Relaxed structures from a DFT study of an O vacancy in a stack of amorphous HfO2 between TaN(001) electrodes with 4.8 more O per nm²

They can include metastable forms and reference structures, such as a clean host or a free molecule. Learned potentials proposed many of the starting structures, and made any amorphous part.

A periodic cell (Hf57N65O125Ta65), relaxed in r2SCAN:
312
Lattice="11.2093 0 0 0 11.2093 0 -0.2153 0.2225 28.7962" pbc="T T T"
Ta 10.766 0.126 0.025
Ta 3.627 1.125 0.031
N 5.825 1.317 0.057
Ta 7.876 1.897 0.081
Ta 1.066 2.753 0.119
Ta 5.511 3.588 0.072
Ta 9.713 4.274 0.149
Ta 7.166 6.272 0.063
Ta 1.973 9.75 0.072
N 4.145 10.159 0.119
N 8.356 10.792 0.107
N 3.271 3.228 0.168
N 0.599 4.878 0.241
N 5.06 5.726 0.154
N 6.83 8.348 0.208
N 11.047 9.21 0.195
N 9.301 6.571 0.252
N 2.337 7.624 0.255
N 2.866 5.413 1.546
Ta 1.622 0.549 2.04
N 6.225 10.378 2.041
N 3.714 1.256 2.136
Ta 10.263 2.368 2.106
Ta 7.626 3.897 2.059
N 0.231 7.047 2.057
N 4.575 7.973 2.098
N 8.971 8.749 2.059
N 10.582 0.128 2.316
Ta 5.902 1.337 2.312
N 8.123 1.73 2.258
Ta 3.193 3.45 2.301
N 5.426 3.564 2.291
N 7.072 6.056 2.262
N 2.044 9.534 2.258
Ta 4.093 10.235 2.273
Ta 8.33 10.754 2.27
N 1.165 2.762 2.402
N 9.811 4.5 2.44
Ta 0.871 4.988 2.361
Ta 4.859 5.737 2.374
Ta 9.241 6.648 2.397
Ta 2.438 7.32 2.365
Ta 6.816 8.298 2.362
Ta 11.123 9.189 2.407
N 1.648 0.664 4.243
Ta 3.764 0.882 4.258
N 10.099 2.208 4.338
N 7.521 3.965 4.318
Ta 0.27 7.107 4.329
Ta 4.554 7.79 4.327
Ta 7.894 1.746 4.406
Ta 7.272 6.237 4.418
Ta 8.815 8.682 4.383
Ta 1.854 9.702 4.446
Ta 6.348 10.599 4.36
N 8.591 10.874 4.427
N 3.207 3.079 4.516
Ta 5.28 3.73 4.481
Ta 2.869 5.345 4.492
N 4.138 9.976 4.54
Ta 10.775 0.127 4.559
N 5.752 1.563 4.573
Ta 1.05 2.731 4.634
N 0.654 4.939 4.585
N 2.399 7.564 4.595
N 6.646 8.402 4.649
Ta 9.704 4.416 4.669
N 5.09 5.805 4.693
N 9.425 6.574 4.677
N 10.922 9.167 4.7
Ta 1.469 0.624 6.539
N 3.589 0.949 6.492
N 6.279 10.606 6.544
N 7.948 1.783 6.568
Ta 10.138 2.462 6.616
N 5.589 3.726 6.645
Ta 7.768 3.999 6.572
N 4.511 7.946 6.597
N 2.056 9.73 6.616
Ta 8.389 10.776 6.608
Ta 3.403 3.119 6.73
Ta 0.734 4.764 6.744
N 2.81 5.354 6.688
N 7.154 6.189 6.672
N 0.314 7.001 6.725
N 8.861 8.77 6.654
N 10.487 0.2 6.775
Ta 5.671 1.541 6.776
Ta 2.416 7.605 6.811
N 1.156 2.704 6.942
N 9.828 4.649 6.929
Ta 9.307 6.785 6.89
Ta 6.622 8.362 6.88
Ta 11.102 9.19 6.944
Ta 4.226 10.101 6.87
Ta 4.934 5.79 6.974
N 1.617 0.571 8.711
Ta 8.088 2.072 8.725
N 8.446 10.892 8.744
Ta 3.813 0.978 8.804
N 10.187 2.336 8.778
N 7.584 4.094 8.753
Ta 6.334 10.388 8.803
N 5.973 1.486 8.948
N 3.141 3.063 8.898
Ta 5.277 3.687 8.865
Ta 7.337 6.207 8.903
N 2.434 7.412 8.945
Ta 4.587 7.846 8.928
Ta 1.863 9.598 8.903
Ta 10.551 11.23 8.885
N 0.711 4.84 8.976
Ta 2.93 5.254 8.958
Ta 0.224 7.172 9.005
Ta 9.756 4.448 9.101
N 9.37 6.698 9.104
N 6.967 8.359 9.084
N 4.059 9.98 9.065
N 5.118 5.788 9.234
N 10.827 9.194 9.209
Ta 0.989 2.48 9.294
Ta 8.84 8.888 9.873
O -0.003 0.952 10.577
O 7.962 2.159 10.72
O 6.096 10.618 10.775
O 3.911 0.994 10.903
O 5.232 3.528 10.875
O 7.231 5.816 10.89
O 2.951 5.118 10.984
O 0.588 7.01 11.029
O 2.126 9.612 10.951
O 9.805 4.444 11.102
O 4.662 7.874 11.062
O 1.4 2.925 11.157
O 9.051 10.3 11.171
Hf 6.016 1.415 11.255
Hf 5.269 5.884 11.537
O 8.631 7.927 11.545
Hf 4.173 9.891 11.528
Hf 0.834 5.118 11.908
Hf 3.434 3.145 12.144
Hf 0.705 0.896 12.418
Hf 8.773 2.679 12.512
Hf 8.595 6.099 12.502
Hf 1.275 8.466 12.505
O 0.16 10.216 12.707
O 7.415 1.217 12.856
O 5.063 2.232 12.995
O 7.694 4.288 13.008
Hf 9.32 9.517 12.956
O 4.434 4.823 13.086
O 6.514 6.658 13.053
O 5.184 10.736 13.053
O 2.448 1.426 13.249
O 10.48 7.905 13.233
O 3.116 9.128 13.24
O 10.493 1.926 13.28
O 1.944 4.091 13.277
O 10.514 5.355 13.336
O 1.645 6.535 13.313
Hf 5.894 0.874 14.196
O 7.679 8.988 14.163
O 9.377 10.867 14.475
Hf 3.064 5.237 14.58
O 4.268 7 14.633
O 8.568 2.689 14.706
O 8.491 6.225 14.743
Hf 11.093 6.725 14.83
Hf 6.289 7.578 14.795
O 1.195 8.558 14.841
O 0.644 0.464 15.147
Hf 7.394 4.31 15.051
O 3.327 3.217 15.182
Hf 2.504 1.293 15.313
Hf 3.271 8.6 15.322
Hf 9.953 1.438 15.454
O 4.39 0.701 15.58
O 5.175 9.256 15.674
O 7.01 0.193 15.763
O 1.634 6.152 15.831
O 10.012 8.356 15.844
O 6.123 3.067 15.98
Hf 8.299 9.825 15.978
O 6.315 5.914 16.063
Hf 0.37 9.827 16.164
O -0.102 2.884 16.262
O 2.509 10.292 16.481
O 7.36 8.1 16.641
O 10.529 5.757 16.722
O 3.772 5.157 16.755
O 8.394 4.369 16.874
Hf 8.618 6.512 16.876
O 9.882 10.837 16.864
Hf 4.296 3.221 17
Hf 5.446 10.789 17.065
O 2.634 1.982 17.231
O 3.496 7.669 17.222
O 8.957 1.822 17.462
Hf 10.367 3.925 17.697
Hf 2.105 6.224 17.836
O 5.384 1.578 17.859
Hf 5.248 6.412 17.854
O 0.824 8.874 17.892
O 7.195 10.205 17.914
O 0.783 0.475 18.145
Hf 7.217 2.757 18.06
O 1.252 4.344 18.412
O 5.719 4.283 18.421
O 9.424 7.626 18.367
O 7.337 6.316 18.633
Hf 2.28 10.287 18.716
Hf 10.048 0.442 18.767
O 4.437 10.598 18.826
Hf 1.675 2.292 18.967
O 5.6 8.084 19.105
Hf 7.634 8.532 19.09
O 10.853 2.441 19.15
O 3.631 3.085 19.22
O 3.729 5.931 19.158
O 8.499 3.707 19.337
O 0.975 6.791 19.498
O 9.328 9.864 19.48
Hf 10.859 8.399 19.589
O 6.785 1.615 19.78
Hf 4.69 1.323 19.851
O 2.659 0.803 19.971
O 0.689 10.107 20.106
O 2.89 8.99 20.155
O 10.309 5.011 20.29
O 9.167 1.184 20.442
Hf 4.533 4.51 20.374
Hf 8.207 5.432 20.387
O 8.483 7.405 20.742
Hf 4.812 9.083 20.786
Hf 10.015 2.946 21.002
Hf 1.095 5.401 21.036
O 7.023 9.47 20.958
O 6.345 4.941 21.23
Hf 7.478 0.367 21.285
O 0.986 3.199 21.266
O 5.3 11.286 21.37
O 4.881 2.747 21.482
O 3.082 5.012 21.644
O 10.88 8.426 21.728
O 4.784 7.413 21.813
Hf 1.669 9.527 21.872
O 8.581 4.169 22.107
O 1.893 7.214 22.111
Hf 8.616 8.604 22.391
O 3.58 9.915 22.403
O 8.924 10.618 22.421
O 0.855 11.248 22.615
O 7.216 1.696 22.702
O 10.375 1.931 22.683
O 0.116 5.357 22.749
Hf 6.315 3.517 22.838
Hf 3.711 6.423 23.134
O 9.353 6.881 23.173
Hf 4.432 0.279 23.334
Hf 1.062 2.351 23.295
Hf 0.295 7.362 23.505
Hf 10.373 11.108 23.731
Hf 9.441 4.888 23.839
O 2.815 1.367 23.915
O 4.815 4.731 23.855
O 7.402 8.402 24.018
O 1.471 9.015 24.022
O 6.234 10.841 24.008
O 10.034 9.051 24.21
O 5.282 2.14 24.321
O 2.118 3.795 24.331
O 7.567 3.469 24.55
O 4.543 7.936 24.521
O 10.767 3.55 24.645
O 2.138 6.597 24.603
O 9.049 1.002 24.807
O 0.487 1.119 24.988
Hf 7.112 1.337 25.042
O 8.075 5.812 24.966
O 3.767 10.42 25.026
O 10.68 6.253 25.088
Hf 8.929 7.637 25.338
Hf 6.055 9.281 25.305
Hf 3.922 3.424 25.367
Hf 2.842 8.407 25.498
Hf 0.978 4.888 25.691
Hf 2.25 0.385 25.78
Hf 10.069 2.248 26.301
Hf 7.394 4.501 26.406
O 7.845 8.983 26.516
O 6.338 11.182 26.513
O 2.87 4.726 26.575
O 3.399 1.721 26.657
O 7.839 2.25 26.783
O 5.406 3.817 26.754
O 9.424 4.337 26.834
O 1.917 9.832 26.792
O 0.656 3.194 26.899
O 10.305 0.334 26.956
O 6.909 6.431 26.977
O 1.03 6.518 27.086
O 3.526 7.238 27.063
O 10.03 8.011 27.054
O 5.098 9.104 27.092
Ta 2.629 5.844 28.269
Ta 8.705 8.934 28.371
Ta 6.017 10.584 28.35
N 1.371 0.9 28.503
N 7.365 4.315 28.631
Ta -0.041 7.286 28.594
N 9.846 2.386 28.66
Ta 4.368 8.099 28.69
